Relaxed surfaces of KNbO2 (R-3m)

Miller indices refer to the conventional cell with roughly a = 3.1 Å, c = 18.9 Å. A slab's termination, or an adsorbate's site, needn't be the most stable one. Unless it was free, the lattice is the bulk crystal's, which may come from another functional.

A (10-11) slab (4 K, 4 Nb and 8 O atoms), relaxed in r2SCAN with the first 6 atoms held:
16
Lattice="3.0604 0 0 -1.5302 6.4161 0 0 0 25.4497" pbc="T T F"
O 0 2.386 11.016
Nb 1.53 3.755 11.718
O 0 5.125 12.419
K 0 0.73 13.03
O 1.53 2.751 13.641
Nb 0 4.12 14.343
K 0 2.232 6.324
O 1.53 2.768 8.316
Nb 0 3.675 9.443
O 1.53 5.026 9.804
K 1.53 0.616 9.872
O 1.53 5.572 14.931
K 1.53 1.03 16.158
O 0 3.023 16.332
Nb 1.53 4.425 16.625
O 0 5.328 17.55

A (10-17) slab (6 K, 6 Nb and 12 O atoms), relaxed in r2SCAN with the first 8 atoms held:
24
Lattice="3.0604 0 0 -1.5302 8.8675 0 0 0 26.2524" pbc="T T F"
K 0 3.697 11.579
O 1.53 1.706 12.283
Nb 0 0.187 12.529
O 0 7.536 12.774
K 1.53 5.545 13.478
O 0 3.555 14.183
Nb 1.53 2.036 14.428
O 0 0.517 14.673
K 1.53 7.735 6.404
O 0 6.581 8.083
O 0 3.969 9.014
Nb 1.53 5.406 8.964
K 1.53 1.705 9.267
Nb 0 7.057 10.464
O 1.53 8.586 10.486
O 1.53 5.643 11.02
K 0 7.647 15.765
O 1.53 5.548 15.983
O 1.53 2.517 16.441
Nb 0 4.095 16.417
Nb 1.53 5.487 18.108
K 0 1.48 18.313
O 0 6.847 18.317
O 0 4.111 18.601

A (1 0 -1 10) slab (7 K, 7 Nb and 14 O atoms), relaxed in r2SCAN with the first 10 atoms held:
28
Lattice="3.0604 0 0 0 10.883 0 0 0 25.8594" pbc="T T F"
K 0 0 11.382
Nb 1.53 5.441 11.382
O 0 3.989 11.889
O 1.53 9.046 12.423
K 1.53 2.152 12.93
Nb 0 7.593 12.93
O 1.53 6.14 13.436
O 0 0.314 13.971
K 0 4.303 14.477
Nb 1.53 9.745 14.477
K 0 4.964 7.236
O 0 2.462 7.659
Nb 1.53 1.306 8.497
O 0 10.776 8.713
K 1.53 8.551 9.334
O 1.53 4.59 9.505
Nb 0 3.063 9.802
O 1.53 1.766 10.539
O 0 6.828 10.836
O 0 8.359 15.023
O 1.53 2.537 15.321
Nb 0 1.24 16.057
O 1.53 10.597 16.355
K 1.53 6.635 16.525
O 0 4.411 17.146
Nb 1.53 2.997 17.362
O 0 1.841 18.201
K 0 10.222 18.624

A (01-12) slab (5 K, 5 Nb and 10 O atoms), relaxed in r2SCAN with the first 6 atoms held:
20
Lattice="3.0604 0 0 0 6.5961 0 0 0 28.1514" pbc="T T F"
O 1.53 2.145 12.711
O 0 6.077 12.887
Nb 1.53 0.458 14.076
K 0 3.756 14.076
O 0 1.435 15.264
O 1.53 5.367 15.441
O 0 1.244 8.003
K 0 5.382 8.433
Nb 1.53 1.777 9.244
O 0 3.087 9.926
O 1.53 0.016 10.244
Nb 0 1.193 11.415
K 1.53 4.481 11.468
K 1.53 3.031 16.684
Nb 0 6.32 16.736
O 1.53 0.9 17.907
O 0 4.426 18.226
Nb 1.53 5.735 18.907
K 0 2.13 19.718
O 0 6.268 20.148
